Relaxed structures from a DFT study of an adlayer of CH3O on Mo/Si-terminated tetragonal MoSi2(110)

They can include metastable forms and reference structures, such as a clean host or a free molecule. Learned potentials proposed many of the starting structures, and made any amorphous part.

A slab (C12H36Mo28O12Si56), relaxed in rev-vdW-DF2 with the first 42 atoms held:
144
Lattice="12.0174 0 0 -6.0044 10.4182 0 0 0 25" pbc="T T F"
Si 10.746 0.245 6
Mo 8.155 0.744 6
Si 5.564 1.243 6
Si 3.021 1.733 6
Mo 0.43 2.232 6
Si 9.857 2.732 6
Si 7.314 3.222 6
Mo 4.723 3.721 6
Si 2.132 4.22 6
Si -0.411 4.71 6
Mo -3.002 5.209 6
Si 6.424 5.708 6
Si 3.881 6.198 6
Mo 1.29 6.697 6
Si -1.301 7.197 6
Si -3.844 7.686 6
Mo 5.583 8.186 6
Si 2.992 8.685 6
Si 0.449 9.175 6
Mo -2.142 9.674 6
Si -4.733 10.173 6
Mo 0 0 8.274
Si 9.426 0.499 8.274
Si 6.884 0.989 8.274
Mo 4.293 1.488 8.274
Si 1.702 1.988 8.274
Si -0.841 2.477 8.274
Mo 8.585 2.977 8.274
Si 5.994 3.476 8.274
Si 3.451 3.966 8.274
Mo 0.86 4.465 8.274
Si -1.731 4.964 8.274
Si 7.744 5.454 8.274
Mo 5.153 5.953 8.274
Si 2.562 6.452 8.274
Si 0.019 6.942 8.274
Mo -2.572 7.441 8.274
Si 6.854 7.941 8.274
Si 4.312 8.431 8.274
Mo 1.721 8.93 8.274
Si -0.871 9.429 8.274
Si -3.413 9.919 8.274
Mo 8.145 0.747 10.44
Mo 0.449 2.248 10.544
Mo 9.012 5.204 10.52
Si 6.405 5.706 10.517
Mo 1.304 6.686 10.488
Mo 5.598 8.169 10.485
Si 3.007 8.708 10.518
Si 0.459 9.16 10.534
Si -4.783 10.185 10.497
Si 5.541 1.244 10.551
Si 3.026 1.757 10.581
Si 9.818 2.714 10.58
Si 7.31 3.208 10.581
Mo 4.726 3.741 10.578
Si 2.138 4.23 10.596
Si -0.419 4.739 10.578
Si 3.868 6.194 10.569
Si -1.282 7.179 10.626
Si -3.849 7.685 10.552
Mo -2.137 9.659 10.558
Si 10.7 0.26 10.719
Si 6.972 0.954 12.59
Si 7.675 5.439 12.625
Si -3.559 10.021 12.585
Mo 4.311 1.452 12.745
Si -0.909 2.448 12.669
Si 4.302 8.467 12.662
Mo 1.813 8.95 12.685
Mo 8.589 2.973 12.808
Mo 0.759 4.483 12.83
Mo 5.179 6.015 12.834
Si 2.477 6.487 12.769
Mo -2.667 7.474 12.8
Si 6.826 7.984 12.758
Si -0.721 9.239 12.825
Si 1.768 2.108 12.942
Si 6.052 3.454 12.946
Si -1.723 5.116 12.934
Mo 5.991 10.403 12.868
Si 3.35 4.042 13.095
Si 0.182 7.046 13.512
O -1.321 10.185 14.188
O 1.116 1.409 14.434
O 5.471 2.657 14.405
O 9.519 4.297 14.369
Si 2.845 10.162 14.636
O 8.571 1.471 14.764
O 3.152 3.973 14.791
O 0.374 4.461 14.804
O 5.362 5.992 14.815
O -2.627 7.809 14.777
O 4.607 10.182 14.809
H 2.814 0.418 15.154
O 0.186 7.318 15.169
H 6.294 0.507 15.3
H -0.656 2.749 15.305
H 7.684 4.761 15.295
H 2.736 5.965 15.258
H -3.11 6.066 15.274
C 8.757 4.992 15.386
H -4.252 8.95 15.362
C -0.62 10.327 15.432
C 2.062 1.143 15.486
H 6.099 7.8 15.46
H 2.559 2.086 15.747
C 2.935 4.99 15.739
C 5.341 7.044 15.726
H 4.361 7.554 15.73
C 5.407 3.022 15.794
C -0.088 3.577 15.761
C -3.421 8.345 15.776
H -0.35 9.329 15.791
H 5.609 4.095 15.902
H 4.713 0.417 16.138
C 8.679 2.081 16.071
H 7.987 2.919 16.107
H -1.193 6.035 16.061
C 5.174 10.372 16.118
H -0.523 0.995 16.246
H 9.698 2.445 16.24
H 4.413 2.802 16.191
H 2.171 7.708 16.248
H 6.043 9.709 16.221
O 2.373 9.783 16.197
H 6.146 2.423 16.34
H 0.747 3.134 16.34
H 2.057 4.734 16.348
C -0.4 6.741 16.312
H 1.534 0.746 16.359
H 9.119 4.666 16.372
H 3.812 5.097 16.394
H -3.877 7.547 16.402
H -0.746 4.094 16.488
H -2.823 8.987 16.453
H 8.405 1.354 16.844
H 5.549 6.677 16.753
H 0.37 6.214 16.902
H -0.834 7.542 16.937
C 2.307 8.568 16.916
H 4.437 10.121 16.89
H 3.22 8.425 17.523
H 1.444 8.616 17.6

A slab (C12H36Mo28O12Si56), relaxed in rev-vdW-DF2 with the first 42 atoms held:
144
Lattice="12.0174 0 0 -6.0044 10.4182 0 0 0 25" pbc="T T F"
Si 10.746 0.245 6
Mo 8.155 0.744 6
Si 5.564 1.243 6
Si 3.021 1.733 6
Mo 0.43 2.232 6
Si 9.857 2.732 6
Si 7.314 3.222 6
Mo 4.723 3.721 6
Si 2.132 4.22 6
Si -0.411 4.71 6
Mo -3.002 5.209 6
Si 6.424 5.708 6
Si 3.881 6.198 6
Mo 1.29 6.697 6
Si -1.301 7.197 6
Si -3.844 7.686 6
Mo 5.583 8.186 6
Si 2.992 8.685 6
Si 0.449 9.175 6
Mo -2.142 9.674 6
Si -4.733 10.173 6
Mo 0 0 8.274
Si 9.426 0.499 8.274
Si 6.884 0.989 8.274
Mo 4.293 1.488 8.274
Si 1.702 1.988 8.274
Si -0.841 2.477 8.274
Mo 8.585 2.977 8.274
Si 5.994 3.476 8.274
Si 3.451 3.966 8.274
Mo 0.86 4.465 8.274
Si -1.731 4.964 8.274
Si 7.744 5.454 8.274
Mo 5.153 5.953 8.274
Si 2.562 6.452 8.274
Si 0.019 6.942 8.274
Mo -2.572 7.441 8.274
Si 6.854 7.941 8.274
Si 4.312 8.431 8.274
Mo 1.721 8.93 8.274
Si -0.871 9.429 8.274
Si -3.413 9.919 8.274
Mo 8.141 0.741 10.45
Mo 0.42 2.252 10.464
Mo 4.745 3.736 10.539
Mo 9.016 5.196 10.506
Si 6.423 5.701 10.529
Si 3.86 6.177 10.535
Mo 1.319 6.705 10.517
Si -3.842 7.692 10.513
Mo 5.575 8.173 10.478
Si 2.984 8.71 10.547
Si 10.72 0.279 10.627
Si 5.518 1.244 10.565
Si 9.828 2.721 10.577
Si 7.318 3.208 10.566
Si 2.09 4.209 10.594
Si -0.407 4.737 10.603
Si -1.272 7.172 10.597
Si 0.454 9.168 10.55
Mo -2.151 9.678 10.607
Si -4.738 10.223 10.576
Si 2.98 1.751 10.702
Si 6.962 1.001 12.589
Si -0.789 2.438 12.613
Si 4.347 8.446 12.634
Si 3.413 3.892 12.682
Si 7.745 5.463 12.661
Mo -2.651 7.406 12.662
Si 6.787 7.941 12.677
Mo 1.766 8.961 12.748
Mo 12.007 0.005 12.789
Mo 4.311 1.507 12.848
Mo 8.622 2.99 12.782
Mo 0.856 4.492 12.815
Mo 5.167 5.973 12.81
Si -0.759 9.295 12.81
Si 6.088 3.515 12.925
Si 2.581 6.507 12.865
Si -3.554 9.864 12.907
Si -1.673 5.096 12.964
Si -0.089 6.996 13.342
Si 1.908 1.598 13.995
Si 3.46 10.377 14.009
O -1.228 10.228 14.246
O -3.333 8.721 14.34
O 5.53 2.712 14.412
O -2.431 4.247 14.414
O 1.946 5.847 14.408
O 8.994 1.539 14.538
O 1.133 3.123 14.539
O 5.288 6.063 14.819
O 4.909 10.114 14.911
O -0.235 7.303 15.043
O 2.31 9.467 14.969
H 3.284 4.412 15.076
H 6.464 0.603 15.178
H -0.827 3.405 15.195
H -3.112 6 15.312
H 6.234 7.848 15.304
C 5.573 0.01 15.415
H 7.814 4.594 15.46
C 8.867 4.912 15.459
C 2.652 5.218 15.469
O 2.091 0.98 15.592
C 0.112 2.971 15.551
C 5.251 3.193 15.733
H -0.442 5.354 15.738
C 5.927 6.876 15.743
H 3.499 7.933 15.723
C -2.964 8.661 15.72
H -0.04 1.912 15.762
H 5.364 4.284 15.77
H -1.932 8.316 15.811
H -0.126 9.452 15.81
C 8.673 1.817 15.905
H 7.789 2.462 15.93
H 4.233 2.911 16.014
H 3.294 5.945 15.978
H 1.735 7.79 15.978
C 2.578 8.484 15.963
H 4.954 0.548 16.146
C -0.342 6.384 16.102
H 1.924 4.799 16.173
H 6.836 6.39 16.15
H -3.645 7.946 16.212
H -3.09 9.643 16.178
H -5.641 10.194 16.337
C 5.281 10.152 16.294
H 8.448 0.885 16.444
H 9.513 2.339 16.39
H 5.941 2.704 16.442
H 9.329 4.651 16.427
H 0.437 3.476 16.474
H 5.266 7.074 16.615
H -1.224 6.625 16.723
H 10.862 0.609 16.808
C 2.328 1.563 16.85
H 2.439 2.658 16.806
H 0.545 6.432 16.761
H 4.929 9.246 16.806
H 2.685 8.97 16.951
H 3.248 1.143 17.298
H 1.492 1.34 17.541

A slab (C12H36Mo28O12Si56), relaxed in rev-vdW-DF2 with the first 42 atoms held:
144
Lattice="12.0174 0 0 -6.0044 10.4182 0 0 0 25" pbc="T T F"
Si 10.746 0.245 6
Mo 8.155 0.744 6
Si 5.564 1.243 6
Si 3.021 1.733 6
Mo 0.43 2.232 6
Si 9.857 2.732 6
Si 7.314 3.222 6
Mo 4.723 3.721 6
Si 2.132 4.22 6
Si -0.411 4.71 6
Mo -3.002 5.209 6
Si 6.424 5.708 6
Si 3.881 6.198 6
Mo 1.29 6.697 6
Si -1.301 7.197 6
Si -3.844 7.686 6
Mo 5.583 8.186 6
Si 2.992 8.685 6
Si 0.449 9.175 6
Mo -2.142 9.674 6
Si -4.733 10.173 6
Mo 0 0 8.274
Si 9.426 0.499 8.274
Si 6.884 0.989 8.274
Mo 4.293 1.488 8.274
Si 1.702 1.988 8.274
Si -0.841 2.477 8.274
Mo 8.585 2.977 8.274
Si 5.994 3.476 8.274
Si 3.451 3.966 8.274
Mo 0.86 4.465 8.274
Si -1.731 4.964 8.274
Si 7.744 5.454 8.274
Mo 5.153 5.953 8.274
Si 2.562 6.452 8.274
Si 0.019 6.942 8.274
Mo -2.572 7.441 8.274
Si 6.854 7.941 8.274
Si 4.312 8.431 8.274
Mo 1.721 8.93 8.274
Si -0.871 9.429 8.274
Si -3.413 9.919 8.274
Mo 8.144 0.747 10.441
Mo 0.449 2.247 10.545
Mo 9.013 5.205 10.517
Si 6.4 5.708 10.506
Mo 1.304 6.686 10.491
Mo 5.597 8.169 10.485
Si 3.004 8.71 10.523
Si 0.462 9.16 10.539
Si -4.779 10.184 10.5
Si 5.543 1.24 10.555
Si 3.027 1.753 10.582
Si 9.82 2.714 10.58
Si 7.31 3.205 10.573
Mo 4.726 3.738 10.579
Si 2.136 4.228 10.6
Si -0.418 4.738 10.578
Si 3.865 6.194 10.569
Si -1.281 7.178 10.624
Si -3.849 7.69 10.552
Mo -2.136 9.657 10.556
Si 10.7 0.259 10.715
Si 6.981 0.958 12.6
Si 7.66 5.434 12.6
Si -3.554 10.002 12.595
Mo 4.31 1.442 12.745
Si -0.911 2.443 12.67
Si 4.302 8.464 12.665
Mo 1.815 8.957 12.7
Mo 8.593 2.986 12.804
Mo 0.756 4.479 12.833
Mo 5.178 6.012 12.826
Si 2.48 6.485 12.773
Mo -2.665 7.466 12.805
Si 6.825 7.984 12.762
Si -0.725 9.24 12.828
Si 1.772 2.097 12.939
Si 6.053 3.447 12.925
Si -1.723 5.119 12.936
Mo 5.989 10.4 12.861
Si 3.342 4.04 13.106
Si 0.192 7.045 13.509
O -1.33 10.165 14.206
O 1.122 1.395 14.429
O 5.455 2.664 14.379
O 9.492 4.305 14.375
Si 2.85 10.174 14.672
O 3.16 3.961 14.805
O 0.384 4.438 14.805
O 5.361 5.967 14.806
O -2.634 7.629 14.785
O 4.625 10.145 14.795
O 8.634 1.479 14.863
H 8.118 5.802 14.932
H 2.722 0.275 15.194
O 0.182 7.309 15.167
H 6.293 0.51 15.298
H -0.603 2.701 15.324
C 8.581 4.888 15.328
H 2.748 5.954 15.27
C -0.615 10.323 15.441
C 2.071 1.111 15.475
H 7.793 4.164 15.55
H 6.146 7.74 15.484
H -4.183 8.814 15.462
H 2.679 2.01 15.643
C 5.361 7.005 15.731
H 4.398 7.546 15.735
C 5.44 3.029 15.766
C -0.057 3.551 15.769
C 2.942 4.977 15.752
C -3.343 8.193 15.827
H -0.331 9.331 15.805
H 5.594 4.11 15.865
H -1.197 6.011 16.032
H 6.204 9.688 16.039
H 9.602 2.856 16.082
C 5.261 10.245 16.079
H 4.72 0.412 16.151
C 8.915 2.018 16.18
H 4.478 2.757 16.213
H 2.177 7.704 16.227
O 2.407 9.778 16.24
H 11.476 0.876 16.324
H 6.235 2.467 16.274
H -2.89 5.137 16.251
C -0.392 6.699 16.3
H 1.529 0.862 16.395
H 0.789 3.134 16.353
H 2.061 4.724 16.357
H 3.815 5.081 16.412
H -0.727 4.061 16.491
H -3.767 7.412 16.494
H -2.688 8.833 16.452
H 7.983 2.35 16.654
H 9.348 1.255 16.831
H 5.549 6.619 16.755
H 0.38 6.149 16.864
C 2.3 8.546 16.921
H 4.622 9.808 16.857
H -0.809 7.485 16.956
H 3.189 8.374 17.556
H 1.415 8.584 17.577

A slab (C12H36Mo28O12Si56), relaxed in rev-vdW-DF2 with the first 42 atoms held:
144
Lattice="12.0174 0 0 -6.0044 10.4182 0 0 0 25" pbc="T T F"
Si 10.746 0.245 6
Mo 8.155 0.744 6
Si 5.564 1.243 6
Si 3.021 1.733 6
Mo 0.43 2.232 6
Si 9.857 2.732 6
Si 7.314 3.222 6
Mo 4.723 3.721 6
Si 2.132 4.22 6
Si -0.411 4.71 6
Mo -3.002 5.209 6
Si 6.424 5.708 6
Si 3.881 6.198 6
Mo 1.29 6.697 6
Si -1.301 7.197 6
Si -3.844 7.686 6
Mo 5.583 8.186 6
Si 2.992 8.685 6
Si 0.449 9.175 6
Mo -2.142 9.674 6
Si -4.733 10.173 6
Mo 0 0 8.274
Si 9.426 0.499 8.274
Si 6.884 0.989 8.274
Mo 4.293 1.488 8.274
Si 1.702 1.988 8.274
Si -0.841 2.477 8.274
Mo 8.585 2.977 8.274
Si 5.994 3.476 8.274
Si 3.451 3.966 8.274
Mo 0.86 4.465 8.274
Si -1.731 4.964 8.274
Si 7.744 5.454 8.274
Mo 5.153 5.953 8.274
Si 2.562 6.452 8.274
Si 0.019 6.942 8.274
Mo -2.572 7.441 8.274
Si 6.854 7.941 8.274
Si 4.312 8.431 8.274
Mo 1.721 8.93 8.274
Si -0.871 9.429 8.274
Si -3.413 9.919 8.274
Mo 8.141 0.74 10.451
Mo 0.418 2.252 10.464
Mo 4.746 3.736 10.538
Mo 9.016 5.195 10.503
Si 6.424 5.7 10.528
Si 3.86 6.178 10.536
Mo 1.321 6.705 10.514
Si -3.838 7.69 10.514
Mo 5.576 8.174 10.479
Si 2.985 8.71 10.547
Si 0.454 9.167 10.549
Si 10.719 0.28 10.624
Si 5.515 1.244 10.567
Si 9.828 2.72 10.578
Si 7.319 3.208 10.568
Si 2.091 4.209 10.59
Si -0.41 4.738 10.606
Si -1.272 7.168 10.599
Mo -2.152 9.679 10.608
Si -4.739 10.224 10.575
Si 2.978 1.753 10.709
Si 6.96 1.003 12.587
Si -0.788 2.443 12.616
Si 4.348 8.44 12.634
Si 3.419 3.903 12.679
Si 7.751 5.457 12.657
Mo -2.643 7.399 12.666
Si 6.789 7.944 12.67
Mo 1.765 8.957 12.745
Mo 12.003 0.009 12.788
Mo 8.625 2.984 12.786
Mo 0.862 4.495 12.809
Mo 5.174 5.975 12.813
Si -0.758 9.292 12.802
Mo 4.3 1.513 12.859
Si 6.084 3.511 12.933
Si 2.576 6.505 12.871
Si -3.558 9.857 12.909
Si -1.676 5.083 12.993
Si -0.094 6.992 13.355
Si 1.872 1.564 14.011
Si 3.46 10.373 14.001
O -1.21 10.242 14.239
O -3.284 8.734 14.333
O 5.521 2.716 14.426
O 9.587 4.214 14.435
O 1.94 5.857 14.43
O 8.992 1.529 14.548
O 1.197 3.146 14.522
O 5.319 6.086 14.821
O 4.905 10.111 14.911
H 3.327 4.448 15.049
O -0.266 7.387 15.029
O 2.327 9.443 14.964
H 6.55 0.56 15.089
H -0.696 2.554 15.175
H -3.237 5.938 15.283
H 6.109 7.951 15.268
C 5.636 0.025 15.374
H 7.76 4.486 15.418
C 8.798 4.85 15.446
C 0.152 3.172 15.508
C 2.68 5.228 15.47
O 1.889 0.896 15.587
H -0.192 4.205 15.597
C 5.239 3.213 15.742
C 5.935 6.952 15.716
C -3.109 8.701 15.741
H 5.364 4.303 15.771
H -0.102 9.465 15.792
C 8.641 1.789 15.913
H 7.727 2.39 15.928
H 1.81 7.712 15.914
H 3.571 8.03 15.857
H 4.214 2.944 16.019
H 3.311 5.964 15.979
H -2.776 7.694 16.021
C 2.578 8.484 15.984
H 5.079 0.629 16.102
H 6.916 6.561 16.05
H -2.363 9.424 16.08
H 1.982 4.768 16.181
H -1.16 5.895 16.183
C -0.384 6.673 16.23
H -4.066 8.92 16.236
C 5.208 10.346 16.289
H 8.455 0.847 16.447
H 9.45 2.345 16.41
H 9.232 4.623 16.436
H 11.322 0.996 16.505
H 5.919 2.724 16.46
H 0.522 2.818 16.478
H 0.563 6.194 16.529
H 6.16 9.852 16.515
H 5.315 7.079 16.631
C 2.355 1.36 16.826
H 2.502 2.454 16.856
H 4.418 9.925 16.927
H -0.667 7.38 17.031
H 2.521 8.97 16.976
H 3.315 0.884 17.098
H 1.625 1.097 17.615

A slab (C14H42Mo28O14Si56), relaxed in rev-vdW-DF2 with the first 42 atoms held:
154
Lattice="12.0174 0 0 -6.0044 10.4182 0 0 0 25" pbc="T T F"
Si 10.746 0.245 6
Mo 8.155 0.744 6
Si 5.564 1.243 6
Si 3.021 1.733 6
Mo 0.43 2.232 6
Si 9.857 2.732 6
Si 7.314 3.222 6
Mo 4.723 3.721 6
Si 2.132 4.22 6
Si -0.411 4.71 6
Mo -3.002 5.209 6
Si 6.424 5.708 6
Si 3.881 6.198 6
Mo 1.29 6.697 6
Si -1.301 7.197 6
Si -3.844 7.686 6
Mo 5.583 8.186 6
Si 2.992 8.685 6
Si 0.449 9.175 6
Mo -2.142 9.674 6
Si -4.733 10.173 6
Mo 0 0 8.274
Si 9.426 0.499 8.274
Si 6.884 0.989 8.274
Mo 4.293 1.488 8.274
Si 1.702 1.988 8.274
Si -0.841 2.477 8.274
Mo 8.585 2.977 8.274
Si 5.994 3.476 8.274
Si 3.451 3.966 8.274
Mo 0.86 4.465 8.274
Si -1.731 4.964 8.274
Si 7.744 5.454 8.274
Mo 5.153 5.953 8.274
Si 2.562 6.452 8.274
Si 0.019 6.942 8.274
Mo -2.572 7.441 8.274
Si 6.854 7.941 8.274
Si 4.312 8.431 8.274
Mo 1.721 8.93 8.274
Si -0.871 9.429 8.274
Si -3.413 9.919 8.274
Mo 8.134 0.706 10.462
Mo 0.428 2.26 10.491
Si 9.832 2.634 10.52
Mo 4.721 3.731 10.476
Si -0.336 4.833 10.461
Mo -2.996 5.224 10.541
Si 3.894 6.175 10.523
Mo 1.319 6.681 10.451
Mo 5.573 8.18 10.522
Si 3.008 8.672 10.53
Si 0.457 9.131 10.507
Mo -2.163 9.698 10.499
Si 10.796 0.26 10.556
Si 5.563 1.263 10.633
Si 3.036 1.747 10.56
Si 2.154 4.216 10.627
Si 6.436 5.709 10.577
Si -3.853 7.679 10.628
Si -4.74 10.177 10.578
Si 7.257 3.178 10.669
Si -1.275 7.19 10.736
Si -1.415 4.115 12.353
Si 9.39 0.314 12.561
Si 2.541 6.474 12.644
Si -0.806 9.24 12.566
Si 1.659 1.974 12.678
Mo 8.658 2.767 12.719
Mo 5.15 5.969 12.748
Mo 1.687 8.841 12.701
Mo 11.958 0.057 12.804
Mo 4.248 1.465 12.783
Si 3.508 3.95 12.837
Si 7.609 5.066 12.783
Mo 0.943 4.503 12.93
Mo -2.584 7.514 12.852
Si 4.248 8.336 12.853
Si -3.437 9.936 12.874
Si 6.851 0.96 13.018
Si 6.924 7.961 13.019
O 8.591 5.885 14.039
Si 0.557 6.838 14.144
O 2.666 4.298 14.398
O 4.888 8.955 14.381
O 1.41 10.308 14.426
O -2.599 10.376 14.412
Si 5.901 4.31 14.499
O 5.103 2.784 14.629
O -1.106 7.322 14.634
Si -0.62 1.703 14.692
H -1.607 5.159 14.67
O -4.505 8.227 14.661
O -0.055 3.344 14.84
H 9.046 4.024 14.833
C -2.665 5.07 14.92
O 9.716 2.006 15.001
O 5.075 5.668 15.108
H -0.38 9.628 15.22
H 3.386 10.075 15.308
H 2.061 2.552 15.363
C 3.992 9.182 15.48
C 0.675 9.753 15.504
H 1.675 0.005 15.573
C 2.547 3.515 15.566
H 3.317 8.319 15.578
C 2.76 0.086 15.683
H 4.921 1.025 15.652
O 1.224 6.617 15.741
H 1.114 8.782 15.731
C 5.394 1.99 15.796
O 6.981 4.086 15.766
H 3.197 6.097 15.833
H 6.473 1.884 15.897
C 7.087 7.694 15.893
H 3.532 3.338 15.994
H -2.843 5.397 15.953
H 7.396 6.646 15.995
C -1.551 7.489 15.978
H -2.635 7.593 15.962
H 6 7.753 15.977
O -0.159 0.981 16.134
H 3.005 1.05 16.142
H 8.149 1.328 16.137
C -0.327 3.918 16.136
H -0.068 4.976 16.087
C 4.21 5.926 16.207
C 9.101 1.847 16.276
H 1.967 4.088 16.294
H -1.38 3.792 16.41
H -1.121 8.393 16.433
H 4.592 9.306 16.393
H -2.883 9.709 16.353
H 0.745 10.384 16.408
H -1.282 6.628 16.607
H 4.995 2.46 16.711
H 8.908 2.821 16.747
H -4.487 8.287 16.715
H 4.573 6.813 16.752
H 9.73 1.241 16.941
H 0.284 3.438 16.91
H 4.202 5.079 16.909
C 6.932 4.444 17.128
C 1.204 6.877 17.122
H 6.362 5.365 17.31
H 0.745 7.844 17.391
C 0.214 1.089 17.481
H 7.961 4.613 17.491
H 2.239 6.888 17.511
H 1.217 1.54 17.591
H 6.493 3.63 17.736
H 0.655 6.087 17.672
H 0.254 0.075 17.92
H -0.499 1.69 18.075

A slab (C14H42Mo28O14Si56), relaxed in rev-vdW-DF2 with the first 42 atoms held:
154
Lattice="12.0174 0 0 -6.0044 10.4182 0 0 0 25" pbc="T T F"
Si 10.746 0.245 6
Mo 8.155 0.744 6
Si 5.564 1.243 6
Si 3.021 1.733 6
Mo 0.43 2.232 6
Si 9.857 2.732 6
Si 7.314 3.222 6
Mo 4.723 3.721 6
Si 2.132 4.22 6
Si -0.411 4.71 6
Mo -3.002 5.209 6
Si 6.424 5.708 6
Si 3.881 6.198 6
Mo 1.29 6.697 6
Si -1.301 7.197 6
Si -3.844 7.686 6
Mo 5.583 8.186 6
Si 2.992 8.685 6
Si 0.449 9.175 6
Mo -2.142 9.674 6
Si -4.733 10.173 6
Mo 0 0 8.274
Si 9.426 0.499 8.274
Si 6.884 0.989 8.274
Mo 4.293 1.488 8.274
Si 1.702 1.988 8.274
Si -0.841 2.477 8.274
Mo 8.585 2.977 8.274
Si 5.994 3.476 8.274
Si 3.451 3.966 8.274
Mo 0.86 4.465 8.274
Si -1.731 4.964 8.274
Si 7.744 5.454 8.274
Mo 5.153 5.953 8.274
Si 2.562 6.452 8.274
Si 0.019 6.942 8.274
Mo -2.572 7.441 8.274
Si 6.854 7.941 8.274
Si 4.312 8.431 8.274
Mo 1.721 8.93 8.274
Si -0.871 9.429 8.274
Si -3.413 9.919 8.274
Mo 4.712 3.732 10.446
Si 3.027 1.742 10.535
Mo 0.423 2.221 10.513
Si 2.093 4.229 10.503
Mo 8.999 5.214 10.486
Si 6.408 5.699 10.536
Mo 1.314 6.68 10.471
Si -1.365 7.194 10.514
Mo 5.595 8.191 10.491
Si 0.473 9.165 10.486
Mo -2.154 9.657 10.547
Si 10.739 0.233 10.572
Mo 8.181 0.744 10.56
Si 5.589 1.304 10.633
Si 9.816 2.752 10.592
Si -0.466 4.698 10.645
Si 3.881 6.216 10.55
Si 3.037 8.654 10.574
Si -4.747 10.164 10.555
Si 7.295 3.209 10.714
Si -3.872 7.695 10.662
Si 3.441 4.008 12.532
Si -0.096 6.764 12.481
Si 7.801 5.473 12.618
Mo 1.661 8.815 12.646
Si -0.726 9.558 12.624
Mo 4.219 1.514 12.715
Si -0.879 2.505 12.654
Mo 5.184 5.952 12.721
Mo 0.011 0.021 12.82
Si 9.435 0.204 12.845
Si 1.727 1.946 12.808
Mo 0.85 4.466 12.794
Mo 8.573 3.02 12.949
Si 2.674 6.522 12.942
Mo -2.58 7.465 12.917
Si -3.459 9.968 12.884
Si 6.739 7.964 12.956
Si 6.808 0.938 13.198
Si 4.256 8.364 13.466
Si 6.124 3.89 13.852
Si -1.47 4.494 14.098
O 9.03 1.24 14.237
O -1.181 8.77 14.156
O 1.611 2.913 14.278
O 1.956 5.667 14.349
O 3.161 0.286 14.411
O 4.875 2.837 14.43
O -4.295 7.982 14.452
O -2.102 6.114 14.627
H 0.909 8.87 14.562
O 0.202 0.072 14.845
O 5.626 5.284 14.821
H 0.071 7.255 14.792
O 6.419 0.633 14.865
O 7.387 3.363 14.934
C -0.041 8.334 14.865
H 10.809 1.765 15.12
O 4.265 8.302 15.19
C 9.826 1.386 15.402
C 1.31 2.542 15.617
H 3.791 4.727 15.571
H 7.558 6.273 15.614
H 0.266 2.275 15.732
O -1.07 4.037 15.69
C 1.562 5.855 15.703
C 7.298 7.327 15.653
C -2.572 10.181 15.706
C 4.677 2.536 15.818
H 0.572 5.41 15.829
C 4.626 5.39 15.816
H 4.281 6.421 15.815
H 6.216 7.438 15.754
H -3.061 9.212 15.809
H 9.946 0.414 15.878
H 1.925 1.684 15.88
H -0.138 8.62 15.929
H 2.349 8.707 15.874
H -1.499 10.076 15.877
H 4.824 1.477 15.973
H 8.659 4.59 15.989
C -1.939 6.578 15.978
H 1.557 6.908 15.991
H -2.132 7.651 15.995
C 6.998 0.625 16.138
H 9.322 2.08 16.076
H 3.663 2.827 16.106
H 7.953 0.099 16.163
C 7.769 3.986 16.154
C 3.366 8.51 16.241
C -5.775 10.179 16.184
H 1.541 3.389 16.277
H 5.4 3.079 16.435
H 2.259 5.334 16.379
H -0.93 6.388 16.356
H 5.669 9.274 16.426
H 3.028 0.444 16.471
H 7.153 1.634 16.535
H -4.233 7.804 16.517
H 6.964 4.615 16.553
H -4.754 10.014 16.56
H -2.65 6.093 16.658
H 6.313 0.105 16.839
H -0.183 0.588 16.811
H 5.031 5.133 16.813
H 8.002 3.213 16.904
H 3.334 7.625 16.902
H 3.677 9.356 16.878
C -1.102 3.872 17.071
H -0.947 2.811 17.343
H -2.052 4.198 17.531
H -0.289 4.453 17.551
